Relaxed structures from a DFT study of an O vacancy near the interface of amorphous SiO2 on β-Ga2O3(-201)

They can include metastable forms and reference structures, such as a clean host or a free molecule. Learned potentials proposed many of the starting structures, and made any amorphous part.

A periodic cell (Ga60O155Si33, charge +2), relaxed in r2SCAN:
248
Lattice="10.5862 0 0 0.3246 10.5813 0 0 0 27.0751" pbc="T T T"
Ga 8.006 0.596 0.364
Ga 4.105 6.83 0.399
Ga 10.287 2.907 0.628
Ga 1.785 4.767 0.705
O 9.778 1.134 0.848
O 3.524 5.165 0.943
O 5.84 7.18 0.941
O 8.069 9.4 0.89
O 9.008 6.594 1.091
O 2.054 0.376 1.238
O 1.425 3.057 1.187
Ga 6.394 8.855 1.293
O 10.79 8.916 1.265
O 6.953 1.647 1.398
O 3.029 8.014 1.406
O 4.119 2.388 1.48
O 6.314 4.491 1.469
O 5.133 10.117 1.475
O 9.09 3.885 1.56
O 0.84 5.997 1.675
Ga 4.584 4.082 2.238
Ga 9.053 8.451 2.249
Ga 0.157 0.098 2.275
Ga 5.327 1.213 2.303
Ga 7.464 3.241 2.272
Ga 6.608 6.117 2.344
Ga 2.487 2.098 2.427
Ga 1.464 7.565 2.44
Ga 3.532 9.621 2.397
Ga 9.715 5.468 2.539
O 7.228 8.011 2.983
O 0.804 1.516 3.346
O 1.723 9.324 3.331
O 9.535 10.056 3.256
O 5.803 2.872 3.442
O 5.113 5.677 3.42
O 10.086 7.304 3.418
O 3.506 0.733 3.454
O 3.017 3.653 3.455
O 7.988 5.338 3.452
O 6.358 0.118 3.625
O 8.534 2.299 3.65
O 0.139 4.394 3.745
O 4.543 8.559 3.672
O 2.319 6.54 3.793
Ga 8.037 0.614 4.128
Ga 10.237 2.688 4.178
Ga 1.862 4.814 4.213
Ga 4.05 6.887 4.226
Ga 6.213 9.05 4.23
Ga 5.612 3.078 5.234
Ga 1.562 9.422 5.2
Ga 3.44 0.922 5.285
Ga 7.798 5.223 5.274
Ga 9.952 7.323 5.265
O 5.102 1.421 5.891
O 7.286 3.566 5.876
O 9.473 5.666 5.918
O 1.033 7.786 5.874
O 3.22 9.843 5.873
O 0.078 0.034 5.995
O 7.905 0.719 6.022
O 6.609 6.417 6.016
O 8.741 8.519 5.966
O 2.281 2.123 6.073
O 10.108 2.808 6.06
O 4.45 4.247 6.052
O 1.68 4.905 6.085
O 3.856 7.037 6.081
O 6.025 9.176 6.064
Ga 0.725 1.542 7.045
Ga 8.328 2.448 7.027
Ga 5.062 5.795 7.028
Ga 2.093 6.662 7.027
Ga 9.413 10.036 6.98
Ga 6.117 0.357 7.091
Ga 2.919 3.645 7.06
Ga 10.534 4.534 7.078
Ga 7.21 7.946 7.056
Ga 4.249 8.797 7.097
O 9.53 1.204 8.046
O 3.275 5.393 8.044
O 1.113 3.293 8.137
O 5.452 7.549 8.065
O 2.716 8.151 8.145
O 7.636 9.685 8.055
O 4.885 10.344 8.135
O 6.818 1.858 8.165
O 8.965 3.944 8.152
O 0.583 6.063 8.158
O 10.427 8.976 8.242
O 1.717 0.489 8.336
O 6.062 4.734 8.29
O 8.26 6.869 8.263
O 3.923 2.627 8.397
Ga 7.763 5.184 8.738
Ga 9.966 7.289 8.767
Ga 1.546 9.379 8.825
Ga 5.631 3.049 8.906
Ga 3.401 0.941 8.967
Ga 3.074 5.478 9.834
Ga 9.412 1.255 9.86
Ga 5.205 7.704 9.901
Ga 7.414 9.822 9.9
Ga 0.951 3.374 9.986
O 4.727 5.997 10.428
O 6.93 8.114 10.384
O 9.139 10.221 10.417
O 0.438 1.726 10.583
O 2.594 3.876 10.621
O 7.608 5.264 10.626
O 9.836 7.316 10.636
O 4.146 8.93 10.702
O 1.331 9.358 10.676
O 5.969 0.332 10.834
O 3.15 1.158 10.8
O 5.731 3.22 10.783
O 10.314 4.489 10.896
O 2.091 6.543 11.023
O 8.425 2.221 11.231
Ga 7.91 7.053 11.541
Ga 8.649 4.093 11.634
Ga 10.223 9.128 11.574
Ga 5.704 4.932 11.651
Ga 0.29 6.143 11.737
Ga 2.668 8.424 11.802
Ga 1.492 0.699 11.892
Ga 6.412 1.8 11.956
Ga 3.518 2.732 11.997
Ga 4.686 10.403 11.991
O 8.639 8.612 12.444
O 10.404 0.123 12.642
O 6.349 6.399 12.576
O 4.181 4.389 12.708
Ga 2.927 5.703 12.724
O 2.942 10.053 12.725
O 4.767 1.575 12.794
O 9.033 5.964 12.79
O 0.797 7.883 12.816
Ga 9.111 1.312 12.86
O 1.865 2.325 12.955
O 7.263 3.632 13.014
O 1.224 5.141 13.065
O 3.612 7.319 13.058
O 5.661 9.268 13.238
O 7.463 0.691 13.303
Ga 7.44 9.436 13.524
O 9.566 2.987 13.743
Ga 5.365 7.48 13.792
Ga 0.862 3.528 13.881
Si 8.531 6.572 14.311
Si 8.104 3.617 14.432
O 7.366 7.704 14.487
Si 0.685 7.912 14.454
O 9.807 7.378 14.872
O 0.976 9.417 14.947
O 8.234 5.113 15.035
O 1.642 6.834 15.194
O 7.619 2.507 15.496
O 4.872 6.971 15.475
O 9.214 0.344 15.587
O 0.782 4.208 15.554
Si 0.464 10.468 16.04
O 1.044 1.28 16.148
Si 1.112 5.655 16.18
Si 8.063 1.208 16.387
O 3.191 3.011 16.549
Si 4.896 7.8 16.821
O 3.886 9.106 16.843
O 6.836 0.276 16.876
Si 2.148 1.905 17.127
O 10.483 6.128 17.132
O 2.371 5.472 17.195
O 6.406 8.358 17.173
O 0.56 9.733 17.447
O 8.871 1.75 17.662
Si 2.996 4.13 17.716
O 2.984 0.866 17.944
Si 6.736 9.707 17.997
O 4.342 6.992 18.125
Si 3.786 9.934 18.236
O 8.233 4.214 18.341
O 1.691 3.101 18.386
Si 10.412 6.393 18.72
O 4.154 4.421 18.757
O 5.325 10.056 18.778
Si 8.523 2.725 18.889
Si 0.958 9.247 18.941
O 7.975 9.518 19.029
O 0.668 7.683 19.129
Si 4.743 5.905 19.22
O 6.335 5.867 19.199
O 8.872 6.584 19.15
O 2.558 9.413 19.172
Si 7.83 5.385 19.402
O 0.482 5.123 19.497
O 7.181 2.222 19.632
O 9.923 2.71 19.732
Si 0.685 3.566 19.76
O 10.505 10.1 19.857
Si 8.96 9.765 20.31
O 4.144 6.227 20.668
O 7.99 4.757 20.869
Si 6.887 1.537 21.091
O 1.498 3.324 21.084
O 8.011 0.392 21.166
O 5.378 0.952 21.157
O 9.11 8.514 21.32
O 3.246 10.325 21.732
Si 4.106 0.82 22.16
O 7.169 2.647 22.229
Si 7.225 4.266 22.217
O 5.699 4.792 22.225
Si 4.361 5.707 22.2
O 3.479 2.293 22.312
Si 2.342 3.404 22.479
O 3.056 4.839 22.622
O 0.881 8.788 22.577
Si 9.82 8.6 22.787
Si 2.147 9.793 22.866
O 4.542 6.982 23.15
O 1.168 0.588 23.378
O 8.142 4.834 23.399
O 9.215 9.923 23.511
O 4.686 0.398 23.606
O 9.356 7.25 23.557
O 1.343 3.123 23.737
O 3.094 9.226 24.042
Si 8.269 6.221 24.227
Si 0.795 1.748 24.412
O 6.788 6.8 24.365
Si 5.257 7.239 24.602
O 9.79 1.607 24.652
Si 4.401 9.963 24.697
Si 8.933 0.211 24.871
O 5.454 8.807 25.019
O 7.615 0.656 25.659
O 8.736 5.834 25.699
O 4.315 6.571 25.704
O 1.451 1.517 25.895
O 9.963 9.736 25.904
O 3.676 0.183 26.047
O 0.281 7.26 26.314
O 1.841 9.43 26.34
Si 2.194 0.282 26.671
O 0.169 4.65 26.71
Si 0.41 8.815 26.688
Si 9.849 6.074 26.812

A periodic cell (Ga60O155Si33, charge +1, net moment 1 μB), relaxed in r2SCAN:
248
Lattice="10.5862 0 0 0.3246 10.5813 0 0 0 27.0751" pbc="T T T"
Ga 7.993 0.605 0.365
Ga 4.086 6.853 0.376
Ga 10.27 2.909 0.625
Ga 1.764 4.78 0.69
O 9.772 1.133 0.844
O 3.51 5.178 0.907
O 5.825 7.189 0.928
O 8.054 9.409 0.897
O 8.977 6.577 1.087
O 2.046 0.361 1.241
O 1.42 3.057 1.15
Ga 6.381 8.859 1.306
O 10.759 8.908 1.269
O 6.946 1.653 1.41
O 3.023 8.022 1.418
O 4.114 2.394 1.477
O 6.302 4.494 1.462
O 5.13 10.125 1.505
O 9.081 3.88 1.572
O 0.835 5.998 1.686
Ga 4.567 4.097 2.224
Ga 0.151 0.101 2.274
Ga 5.318 1.225 2.319
Ga 7.451 3.251 2.286
Ga 6.598 6.122 2.331
Ga 9.04 8.466 2.263
Ga 2.476 2.109 2.412
Ga 1.458 7.568 2.445
Ga 3.523 9.629 2.413
Ga 9.706 5.473 2.538
O 7.214 8.016 2.984
O 0.795 1.532 3.331
O 1.71 9.332 3.336
O 9.528 10.069 3.263
O 5.791 2.886 3.448
O 3 3.672 3.431
O 7.972 5.338 3.447
O 5.099 5.689 3.404
O 10.07 7.309 3.419
O 3.497 0.752 3.458
O 6.356 0.126 3.638
O 8.528 2.306 3.659
O 0.135 4.402 3.745
O 4.537 8.565 3.683
O 2.315 6.55 3.8
Ga 8.033 0.624 4.143
Ga 10.232 2.698 4.182
Ga 1.857 4.825 4.223
Ga 4.048 6.891 4.239
Ga 6.205 9.059 4.241
Ga 5.606 3.097 5.245
Ga 1.562 9.434 5.211
Ga 3.439 0.944 5.292
Ga 7.789 5.24 5.275
Ga 9.952 7.337 5.273
O 5.107 1.434 5.891
O 7.287 3.578 5.872
O 9.47 5.675 5.904
O 1.035 7.796 5.873
O 3.225 9.86 5.866
O 0.079 0.053 5.997
O 7.904 0.739 6.036
O 6.601 6.432 6.015
O 8.742 8.539 5.968
O 2.286 2.151 6.074
O 10.113 2.823 6.061
O 4.445 4.267 6.06
O 1.688 4.92 6.092
O 3.858 7.047 6.092
O 6.028 9.191 6.072
Ga 0.731 1.565 7.047
Ga 8.324 2.47 7.04
Ga 9.413 10.057 6.991
Ga 6.117 0.382 7.11
Ga 2.92 3.671 7.092
Ga 10.535 4.551 7.079
Ga 5.058 5.808 7.054
Ga 2.098 6.675 7.052
Ga 7.211 7.961 7.061
Ga 4.252 8.816 7.103
O 9.535 1.226 8.05
O 1.126 3.312 8.143
O 8.969 3.962 8.142
O 3.28 5.414 8.086
O 0.564 6.085 8.128
O 5.463 7.564 8.071
O 2.714 8.191 8.122
O 7.639 9.707 8.067
O 4.888 10.363 8.131
O 6.814 1.889 8.183
O 10.427 8.996 8.242
O 1.728 0.512 8.327
O 6.077 4.742 8.291
O 8.264 6.883 8.256
O 3.938 2.634 8.399
Ga 7.773 5.199 8.753
Ga 9.968 7.308 8.771
Ga 1.546 9.406 8.822
Ga 3.41 0.954 8.979
Ga 5.628 3.078 8.95
Ga 9.432 1.292 9.865
Ga 3.098 5.527 9.911
Ga 5.257 7.706 9.914
Ga 7.432 9.857 9.919
Ga 1.005 3.384 10.002
O 4.779 6.005 10.438
O 6.972 8.14 10.4
O 9.158 10.257 10.431
O 0.462 1.743 10.587
O 2.651 3.885 10.629
O 7.646 5.281 10.626
O 9.842 7.335 10.633
O 4.189 8.948 10.671
O 1.343 9.432 10.668
O 5.991 0.382 10.838
O 3.172 1.165 10.805
O 5.696 3.265 10.833
O 2.03 6.714 10.811
O 10.361 4.518 10.868
O 8.454 2.268 11.225
Ga 7.971 7.059 11.534
Ga 10.252 9.148 11.573
Ga 8.699 4.144 11.656
Ga 5.671 4.964 11.728
Ga 0.418 6.162 11.66
Ga 2.697 8.381 11.72
Ga 1.525 0.671 11.882
Ga 6.426 1.84 11.994
Ga 3.524 2.776 12.032
Ga 4.703 10.422 11.987
O 8.693 8.618 12.459
O 6.404 6.415 12.588
O 10.434 0.129 12.657
O 2.972 10.003 12.695
Ga 9.151 1.336 12.833
O 4.772 1.595 12.806
O 9.068 5.945 12.782
O 0.84 7.858 12.786
O 1.883 2.304 12.943
O 4.18 4.424 12.851
O 7.268 3.631 13.021
O 1.313 5.096 12.976
O 3.699 7.311 12.968
O 5.729 9.302 13.22
O 7.511 0.709 13.295
Ga 2.978 5.734 13.316
Ga 7.507 9.458 13.54
O 9.595 3.021 13.702
Ga 5.439 7.532 13.768
Ga 0.89 3.51 13.866
Si 8.582 6.551 14.305
Si 8.129 3.615 14.427
Si 0.742 7.858 14.423
O 7.439 7.71 14.484
O 9.894 7.289 14.874
O 8.254 5.107 15.034
O 1.778 6.718 15.032
O 1.014 9.34 14.95
O 4.832 7.041 15.419
O 7.691 2.486 15.473
O 0.872 4.206 15.519
O 9.325 0.359 15.68
Si 0.571 10.399 16.085
O 1.223 1.118 16.181
Si 1.308 5.6 16.189
Si 8.144 1.228 16.423
O 6.901 0.289 16.843
O 3.083 3.022 16.771
Si 4.906 7.913 16.751
O 3.934 9.241 16.769
O 6.45 8.412 17.014
O 2.637 5.489 17.083
O 10.717 6.173 17.122
Si 2.074 1.882 17.352
O 0.603 9.559 17.445
O 8.805 1.864 17.73
Si 3.293 4.225 17.868
Si 6.806 9.695 17.932
O 3.116 0.923 18.078
O 4.389 7.208 18.123
Si 3.865 9.978 18.23
O 7.987 4.311 18.346
O 4.785 4.649 18.35
O 1.055 2.482 18.462
Si 10.62 6.293 18.737
O 5.421 10.005 18.76
Si 8.302 2.828 18.92
Si 1.056 9.148 18.949
O 8.063 9.458 18.932
Si 4.973 6.092 19.111
O 2.646 9.386 19.143
O 6.537 6.413 19.237
O 9.095 6.528 19.177
O 0.868 7.571 19.223
O 0.594 4.93 19.381
Si 7.858 5.538 19.412
O 6.949 2.237 19.586
Si 0.504 3.351 19.724
O 10.575 9.998 19.848
O 9.555 2.89 19.94
Si 9 9.746 20.238
O 4.241 6.114 20.544
O 7.817 4.867 20.867
O 8.035 0.419 21.018
Si 6.841 1.502 21.04
O 1.258 3.146 21.112
O 5.383 0.821 21.223
O 9.055 8.531 21.309
O 3.209 10.258 21.734
Si 4.041 0.795 22.132
O 3.429 2.277 22.124
Si 4.308 5.622 22.096
O 7.165 2.615 22.171
Si 7.16 4.236 22.202
O 5.61 4.682 22.304
Si 2.252 3.344 22.363
O 2.944 4.801 22.419
O 0.817 8.753 22.593
Si 9.75 8.604 22.776
Si 2.092 9.753 22.857
O 4.441 6.898 23.072
O 1.117 0.558 23.345
O 8.11 4.788 23.378
O 9.25 7.262 23.547
O 9.175 9.948 23.502
O 4.506 0.504 23.654
O 1.4 3.081 23.742
O 3.023 9.196 24.053
Si 8.197 6.184 24.196
O 6.69 6.694 24.33
Si 0.821 1.719 24.401
Si 5.178 7.215 24.498
O 9.816 1.604 24.693
Si 4.349 9.935 24.665
O 5.462 8.798 24.793
Si 8.924 0.225 24.869
O 7.611 0.684 25.662
O 8.675 5.826 25.679
O 4.235 6.666 25.67
O 1.514 1.456 25.863
O 9.926 9.726 25.899
O 3.692 0.025 26.105
O 0.223 7.249 26.308
O 1.802 9.389 26.358
Si 2.198 0.219 26.676
O 10.714 4.653 26.71
Si 0.362 8.8 26.689
Si 9.788 6.063 26.79

A periodic cell (Ga60O155Si33, charge +2), relaxed in HSE06:
248
Lattice="10.5862 0 0 0.3246 10.5813 0 0 0 27.0751" pbc="T T T"
Ga 8.011 0.602 0.345
Ga 4.114 6.839 0.385
Ga 10.283 2.921 0.631
Ga 1.783 4.776 0.692
O 9.777 1.15 0.833
O 3.523 5.174 0.909
O 5.841 7.19 0.947
O 8.069 9.413 0.886
O 9.015 6.601 1.079
O 2.058 0.371 1.22
O 1.429 3.06 1.153
Ga 6.401 8.86 1.298
O 10.793 8.922 1.257
O 6.955 1.65 1.38
O 3.038 8.018 1.401
O 4.121 2.393 1.474
O 6.311 4.497 1.468
O 5.142 10.118 1.487
O 9.087 3.895 1.56
O 0.843 6.003 1.668
Ga 4.58 4.09 2.218
Ga 9.055 8.466 2.244
Ga 0.156 0.108 2.257
Ga 5.33 1.221 2.288
Ga 7.459 3.241 2.253
Ga 6.601 6.121 2.341
Ga 2.487 2.107 2.407
Ga 1.472 7.571 2.425
Ga 3.532 9.629 2.391
Ga 9.711 5.482 2.529
O 7.227 8.031 2.976
O 9.536 10.072 3.238
O 0.797 1.533 3.315
O 1.723 9.33 3.321
O 3.494 0.744 3.444
O 5.801 2.877 3.429
O 3.005 3.671 3.421
O 7.986 5.365 3.445
O 5.103 5.688 3.402
O 10.081 7.315 3.407
O 6.362 0.131 3.618
O 8.533 2.305 3.636
O 0.138 4.402 3.731
O 4.543 8.566 3.667
O 2.319 6.548 3.782
Ga 8.04 0.623 4.116
Ga 10.233 2.698 4.161
Ga 1.858 4.824 4.197
Ga 4.047 6.896 4.214
Ga 6.207 9.068 4.218
Ga 5.62 3.075 5.222
Ga 1.569 9.421 5.189
Ga 3.444 0.922 5.274
Ga 7.803 5.226 5.263
Ga 9.957 7.325 5.254
O 5.107 1.419 5.873
O 7.294 3.567 5.855
O 9.479 5.668 5.898
O 1.038 7.786 5.856
O 3.227 9.843 5.857
O 0.09 0.03 5.992
O 7.918 0.718 6.009
O 10.116 2.805 6.043
O 4.461 4.24 6.048
O 6.619 6.411 6.019
O 8.753 8.517 5.967
O 2.292 2.119 6.073
O 1.688 4.903 6.069
O 3.862 7.032 6.069
O 6.034 9.176 6.052
Ga 0.729 1.544 7.032
Ga 8.332 2.45 7.012
Ga 2.925 3.647 7.047
Ga 5.067 5.794 7.014
Ga 2.097 6.664 7.012
Ga 7.216 7.949 7.044
Ga 9.421 10.038 6.968
Ga 6.119 0.358 7.081
Ga 10.539 4.535 7.061
Ga 4.252 8.8 7.086
O 9.532 1.208 8.037
O 3.274 5.395 8.033
O 7.635 9.689 8.045
O 6.816 1.866 8.136
O 1.111 3.296 8.125
O 8.964 3.954 8.121
O 0.582 6.069 8.13
O 5.452 7.555 8.053
O 2.716 8.158 8.119
O 4.881 10.352 8.114
O 10.433 8.977 8.232
O 1.719 0.489 8.328
O 6.067 4.736 8.279
O 8.267 6.873 8.251
O 3.929 2.63 8.39
Ga 7.766 5.189 8.718
Ga 9.972 7.29 8.753
Ga 1.55 9.379 8.812
Ga 5.638 3.052 8.89
Ga 3.401 0.947 8.951
Ga 9.431 1.237 9.85
Ga 3.083 5.466 9.822
Ga 5.215 7.697 9.888
Ga 7.426 9.809 9.891
Ga 0.957 3.366 9.973
O 4.732 5.992 10.411
O 6.938 8.104 10.371
O 9.151 10.208 10.401
O 0.451 1.718 10.566
O 2.598 3.867 10.604
O 7.623 5.26 10.606
O 9.851 7.304 10.622
O 4.158 8.916 10.697
O 1.34 9.336 10.662
O 5.985 0.318 10.827
O 3.156 1.154 10.786
O 5.764 3.218 10.765
O 10.322 4.474 10.891
O 2.1 6.526 11.016
O 8.446 2.209 11.215
Ga 7.917 7.041 11.528
Ga 8.65 4.081 11.607
Ga 5.705 4.926 11.631
Ga 10.234 9.116 11.561
Ga 0.296 6.131 11.725
Ga 2.679 8.418 11.791
Ga 1.501 0.695 11.883
Ga 6.42 1.79 11.939
Ga 3.515 2.722 11.99
Ga 4.695 10.394 11.977
O 8.647 8.6 12.422
O 10.409 0.12 12.614
O 6.355 6.386 12.558
O 4.181 4.382 12.677
Ga 2.93 5.697 12.706
O 2.951 10.048 12.703
Ga 9.118 1.308 12.843
O 4.775 1.568 12.768
O 9.037 5.956 12.773
O 0.804 7.874 12.809
O 1.869 2.321 12.944
O 7.287 3.615 12.995
O 3.622 7.306 13.041
O 1.231 5.133 13.051
O 5.673 9.257 13.219
O 7.476 0.677 13.281
Ga 7.449 9.425 13.497
O 9.578 2.97 13.74
Ga 5.373 7.474 13.775
Ga 0.867 3.526 13.87
Si 8.536 6.559 14.289
Si 8.117 3.603 14.415
Si 0.685 7.902 14.444
O 7.38 7.694 14.461
O 9.812 7.355 14.857
O 0.962 9.407 14.942
O 8.24 5.1 15.01
O 1.645 6.83 15.184
O 7.626 2.497 15.478
O 0.8 4.205 15.539
O 4.892 6.987 15.465
O 9.221 0.342 15.598
Si 0.467 10.458 16.042
O 1.055 1.263 16.16
Si 1.123 5.648 16.168
Si 8.067 1.209 16.385
O 3.201 2.995 16.543
Si 4.913 7.803 16.814
O 3.901 9.104 16.843
O 6.844 0.279 16.882
Si 2.161 1.893 17.129
O 10.498 6.121 17.121
O 2.384 5.458 17.176
O 6.417 8.365 17.169
O 0.567 9.718 17.441
O 8.866 1.762 17.655
Si 3.01 4.12 17.701
O 3 0.861 17.944
Si 6.743 9.709 17.999
O 4.36 6.985 18.11
Si 3.796 9.928 18.233
O 8.232 4.212 18.339
O 1.713 3.096 18.381
O 4.175 4.416 18.729
Si 10.424 6.386 18.706
O 5.332 10.05 18.777
Si 8.527 2.728 18.887
Si 0.965 9.236 18.932
O 7.974 9.519 19.035
O 8.889 6.574 19.143
O 0.681 7.673 19.116
Si 4.76 5.896 19.201
O 6.35 5.871 19.188
O 2.563 9.41 19.162
Si 7.839 5.384 19.397
O 0.496 5.119 19.474
O 7.197 2.219 19.641
O 9.936 2.711 19.71
Si 0.694 3.566 19.745
O 10.511 10.085 19.843
Si 8.97 9.761 20.306
O 4.163 6.202 20.651
O 7.994 4.755 20.862
Si 6.91 1.532 21.096
O 1.485 3.341 21.081
O 8.038 0.392 21.165
O 5.411 0.93 21.172
O 9.123 8.514 21.317
O 3.276 10.305 21.72
Si 4.115 0.821 22.143
O 3.482 2.292 22.228
O 7.188 2.645 22.229
Si 7.24 4.262 22.213
O 5.715 4.782 22.225
Si 4.379 5.693 22.185
Si 2.355 3.401 22.455
O 3.075 4.829 22.609
O 0.9 8.78 22.563
Si 9.842 8.594 22.777
Si 2.166 9.785 22.846
O 4.555 6.971 23.127
O 1.186 0.586 23.332
O 8.163 4.833 23.387
O 9.376 7.243 23.541
O 9.244 9.912 23.51
O 4.652 0.454 23.617
O 1.381 3.108 23.725
O 3.103 9.231 24.033
Si 8.286 6.221 24.211
O 6.804 6.797 24.337
Si 0.829 1.73 24.386
O 9.827 1.594 24.636
Si 5.28 7.252 24.567
Si 4.412 9.968 24.678
Si 8.958 0.211 24.86
O 5.493 8.826 24.932
O 7.644 0.672 25.638
O 8.742 5.843 25.686
O 4.343 6.619 25.689
O 1.498 1.487 25.855
O 9.969 9.743 25.908
O 3.7 0.131 26.061
O 0.28 7.264 26.308
O 1.845 9.415 26.331
Si 2.211 0.259 26.658
O 0.163 4.658 26.709
Si 0.412 8.815 26.684
Si 9.85 6.08 26.804
